Relaxed structures: F-43m LuNiSb(110) on I-42d CuGaS2(110)

3 cells of LuNiSb(110) on 2 of CuGaS2(110), with [1-1-2] along [1-10]; the film is strained by −1.2% and −2.5% in the plane and +1.5% along its normal. The learned potential PET-MAD placed the film on the substrate, for up to three pairs of terminations. DFT then relaxed up to 6 Å on each side of the interface, with the rest of the substrate held and the rest of the film rigid, and the same atoms of each slab alone.

The interface (24 Cu, 24 Ga, 33 Lu, 33 Ni, 48 S and 33 Sb atoms), relaxed in r2SCAN+rVV10:
195
Lattice="4.3727 6.0972 0 -8.5019 6.0972 0 0 0 60.48" pbc="T T F"
S -3.189 2.337 7.465
S -5.254 8.434 7.465
S -7.486 5.406 7.789
S -1.048 5.406 7.789
Cu -1.369 3.237 8.318
Ga -5.573 6.471 8.31
Ga 0.864 6.471 8.31
Cu -3.434 9.334 8.318
Cu -6.149 8.968 9.486
Cu 0.289 8.968 9.486
S 0.088 2.283 9.697
S -4.242 5.25 9.664
S 2.195 5.25 9.664
Ga -2.126 6.092 9.662
Ga 4.312 6.092 9.662
S -1.976 8.38 9.697
S -3.174 2.287 11.531
Ga -1.013 3.061 11.541
S -7.455 5.346 11.548
S -1.018 5.346 11.548
Cu -5.294 6.093 11.526
Cu 1.143 6.093 11.526
S -5.239 8.384 11.531
Ga -3.078 9.158 11.541
Cu 0 0 13.417
S 0.029 2.285 13.419
Ga -4.251 3.049 13.417
Ga 2.186 3.049 13.417
S -4.22 5.337 13.415
S 2.218 5.337 13.415
Cu -2.065 6.097 13.417
S -2.035 8.382 13.419
S -3.187 2.288 15.294
Cu -1.032 3.049 15.293
S -1.003 5.334 15.291
Ga -5.283 6.097 15.293
Ga 1.154 6.097 15.293
S -5.252 8.385 15.294
Cu -3.097 9.146 15.293
S -3.067 11.431 15.291
Ga 0 0 17.168
S 0.031 2.288 17.167
Cu -4.251 3.049 17.168
Cu 2.186 3.049 17.168
S -4.221 5.334 17.17
S 2.216 5.334 17.17
Ga -2.065 6.097 17.168
S -2.033 8.385 17.167
Ga -1.032 3.049 19.044
S -7.438 5.337 19.046
S -1.001 5.337 19.046
Cu -5.283 6.097 19.044
Cu 1.154 6.097 19.044
S -5.254 8.382 19.042
S 1.183 8.382 19.042
Ga -3.097 9.146 19.044
Cu 0 0 20.92
S 0.029 2.285 20.922
Ga -4.251 3.049 20.92
Ga 2.186 3.049 20.92
S -4.22 5.337 20.918
S 2.218 5.337 20.918
Cu -2.065 6.097 20.92
S -2.035 8.382 20.922
S -3.187 2.288 22.797
Cu -1.032 3.049 22.796
S -1.003 5.334 22.794
Ga -5.283 6.097 22.796
Ga 1.154 6.097 22.796
S -5.252 8.385 22.797
Cu -3.097 9.146 22.796
S -3.067 11.431 22.794
S 0.055 2.283 24.605
S 2.278 5.301 24.607
Ga -2.095 6.153 24.636
Cu 0.034 9.18 24.606
S -4.226 5.356 24.72
Ga -8.429 6.101 24.712
S -2.096 8.428 24.723
Cu -6.295 9.113 24.709
Cu 1.112 6.235 26.32
Ga -1.118 3.046 26.396
S -0.995 5.372 26.483
S -3.289 2.416 26.577
S -7.267 5.348 26.575
S -5.327 8.315 26.599
Ga -3.226 9.18 26.603
Cu -5.063 6.024 26.86
S 2.516 5.377 27.971
Cu -2.22 6.146 28.176
S -0.133 2.452 28.281
Cu -8.292 6.296 28.412
Ga 2.178 3.089 28.579
Ga 1.159 7.249 28.627
S -2.372 8.355 28.587
S -4.124 5.232 28.839
Lu -4.222 7.54 30.342
Lu -2.74 3.587 30.379
Lu 2.846 5.478 30.585
Sb -7.17 6.51 30.767
Ni 0.669 7.147 30.835
Sb -0.004 4.622 30.868
Ni -5.076 5.008 30.875
Ni -6.396 9.022 30.865
Sb -1.25 8.712 30.976
Ni -2.9 8.081 32.844
Ni -1.535 4.027 32.932
Sb -3.653 5.546 32.901
Ni 4.184 6.051 32.935
Sb 2.092 7.611 32.907
Sb -5.027 9.579 32.915
Lu 0.608 2.471 32.969
Lu -0.774 6.543 33.023
Lu -2.19 10.671 33.02
Lu -2.949 3.522 35.148
Lu 2.793 5.546 35.14
Lu -4.319 7.58 35.134
Ni 2.042 3.008 35.177
Sb -0.091 4.522 35.188
Ni -5.086 5.053 35.179
Sb -7.229 6.578 35.195
Ni 0.662 7.079 35.184
Sb -1.469 8.605 35.174
Lu 0.607 2.501 37.378
Ni -1.533 4.026 37.378
Sb -3.663 5.552 37.376
Ni 4.216 6.059 37.378
Lu -0.769 6.566 37.378
Sb 2.086 7.584 37.376
Ni -2.909 8.091 37.378
Sb -5.039 9.616 37.376
Lu -2.146 10.63 37.378
Ni 2.03 3.01 39.601
Lu -2.956 3.517 39.601
Sb -0.1 4.535 39.599
Ni -5.095 5.043 39.601
Lu 2.793 5.549 39.601
Sb -7.226 6.568 39.599
Ni 0.654 7.075 39.601
Lu -4.332 7.582 39.601
Sb -1.477 8.6 39.599
Lu 0.607 2.501 41.825
Ni -1.533 4.026 41.825
Sb -3.663 5.552 41.823
Ni 4.216 6.059 41.825
Lu -0.769 6.566 41.825
Sb 2.086 7.584 41.823
Ni -2.909 8.091 41.825
Sb -5.039 9.616 41.823
Lu -2.146 10.63 41.825
Ni 2.03 3.01 44.048
Lu -2.956 3.517 44.048
Sb -0.1 4.535 44.046
Ni -5.095 5.043 44.048
Lu 2.793 5.549 44.048
Sb -7.226 6.568 44.046
Ni 0.654 7.075 44.048
Lu -4.332 7.582 44.048
Sb -1.477 8.6 44.046
Lu 0.607 2.501 46.272
Ni -1.533 4.026 46.272
Sb -3.663 5.552 46.27
Ni 4.216 6.059 46.272
Lu -0.769 6.566 46.272
Sb 2.086 7.584 46.27
Ni -2.909 8.091 46.272
Sb -5.039 9.616 46.27
Lu -2.146 10.63 46.272
Ni 2.029 3.009 48.491
Lu -2.958 3.517 48.483
Sb -0.102 4.533 48.484
Ni -5.096 5.041 48.491
Lu 2.791 5.549 48.483
Sb -7.228 6.566 48.484
Ni 0.653 7.074 48.491
Lu -4.334 7.582 48.483
Sb -1.479 8.598 48.484
Lu 0.604 2.495 50.719
Ni -1.549 4.019 50.698
Sb -3.651 5.556 50.708
Ni 4.2 6.051 50.698
Lu -0.773 6.56 50.719
Sb 2.099 7.589 50.708
Ni -2.926 8.084 50.698
Sb -5.027 9.621 50.708
Lu -2.149 10.625 50.719
Ni 1.99 2.995 52.772
Ni -5.135 5.027 52.772
Ni 0.614 7.06 52.772
Lu -2.939 3.523 52.944
Lu 2.81 5.556 52.944
Lu -4.316 7.588 52.944
Sb -0.088 4.545 53.023
Sb -7.213 6.578 53.023
Sb -1.464 8.61 53.023

The strained slab of F-43m LuNiSb(110) alone (33 Lu, 33 Ni and 33 Sb atoms), relaxed in r2SCAN+rVV10:
99
Lattice="4.3727 6.0972 0 -8.5019 6.0972 0 0 0 35.84" pbc="T T F"
Sb -0.093 4.56 6.714
Sb -7.219 6.593 6.714
Sb -1.47 8.625 6.714
Lu -2.951 3.534 6.863
Lu 2.798 5.567 6.862
Lu -4.328 7.599 6.863
Ni 2.009 3.019 7.022
Ni -5.117 5.052 7.022
Ni 0.632 7.084 7.022
Lu 0.628 2.519 9.034
Sb -3.626 5.578 9.045
Lu -0.748 6.584 9.034
Sb 2.123 7.61 9.045
Sb -5.002 9.643 9.045
Lu -2.125 10.648 9.034
Ni -1.559 4.03 9.065
Ni 4.191 6.062 9.065
Ni -2.935 8.094 9.065
Ni 2.052 3.034 11.268
Lu -2.941 3.537 11.263
Sb -0.083 4.554 11.261
Ni -5.073 5.066 11.268
Lu 2.808 5.569 11.263
Sb -7.208 6.587 11.261
Ni 0.676 7.098 11.268
Lu -4.317 7.602 11.263
Sb -1.459 8.619 11.261
Lu 0.63 2.523 13.475
Ni -1.51 4.049 13.475
Sb -3.64 5.574 13.473
Ni 4.24 6.081 13.475
Lu -0.746 6.588 13.475
Sb 2.109 7.606 13.473
Ni -2.886 8.113 13.475
Sb -5.016 9.639 13.473
Lu -2.123 10.653 13.475
Ni 2.053 3.032 15.698
Lu -2.933 3.539 15.698
Sb -0.077 4.558 15.696
Ni -5.072 5.065 15.698
Lu 2.817 5.572 15.698
Sb -7.202 6.59 15.696
Ni 0.677 7.097 15.698
Lu -4.309 7.604 15.698
Sb -1.453 8.622 15.696
Lu 0.63 2.523 17.922
Ni -1.51 4.049 17.922
Sb -3.64 5.574 17.919
Ni 4.24 6.081 17.922
Lu -0.746 6.588 17.922
Sb 2.109 7.606 17.919
Ni -2.886 8.113 17.922
Sb -5.016 9.639 17.919
Lu -2.123 10.653 17.922
Ni 2.053 3.032 20.145
Lu -2.933 3.539 20.145
Sb -0.077 4.558 20.143
Ni -5.072 5.065 20.145
Lu 2.817 5.572 20.145
Sb -7.202 6.59 20.143
Ni 0.677 7.097 20.145
Lu -4.309 7.604 20.145
Sb -1.453 8.622 20.143
Lu 0.63 2.523 22.368
Ni -1.51 4.049 22.369
Sb -3.64 5.574 22.366
Ni 4.24 6.081 22.369
Lu -0.746 6.588 22.368
Sb 2.109 7.606 22.366
Ni -2.886 8.113 22.369
Sb -5.016 9.639 22.366
Lu -2.123 10.653 22.368
Ni 2.052 3.031 24.588
Lu -2.935 3.539 24.58
Sb -0.079 4.556 24.581
Ni -5.073 5.064 24.588
Lu 2.814 5.571 24.58
Sb -7.205 6.588 24.581
Ni 0.676 7.096 24.588
Lu -4.311 7.604 24.58
Sb -1.455 8.62 24.581
Lu 0.627 2.517 26.816
Ni -1.526 4.041 26.794
Sb -3.627 5.579 26.805
Ni 4.223 6.073 26.794
Lu -0.749 6.582 26.816
Sb 2.122 7.611 26.805
Ni -2.902 8.106 26.794
Sb -5.004 9.643 26.805
Lu -2.126 10.647 26.816
Ni 2.014 3.017 28.869
Ni -5.112 5.049 28.869
Ni 0.637 7.082 28.869
Lu -2.916 3.546 29.041
Lu 2.833 5.578 29.041
Lu -4.293 7.611 29.041
Sb -0.065 4.568 29.12
Sb -7.19 6.6 29.12
Sb -1.441 8.633 29.12
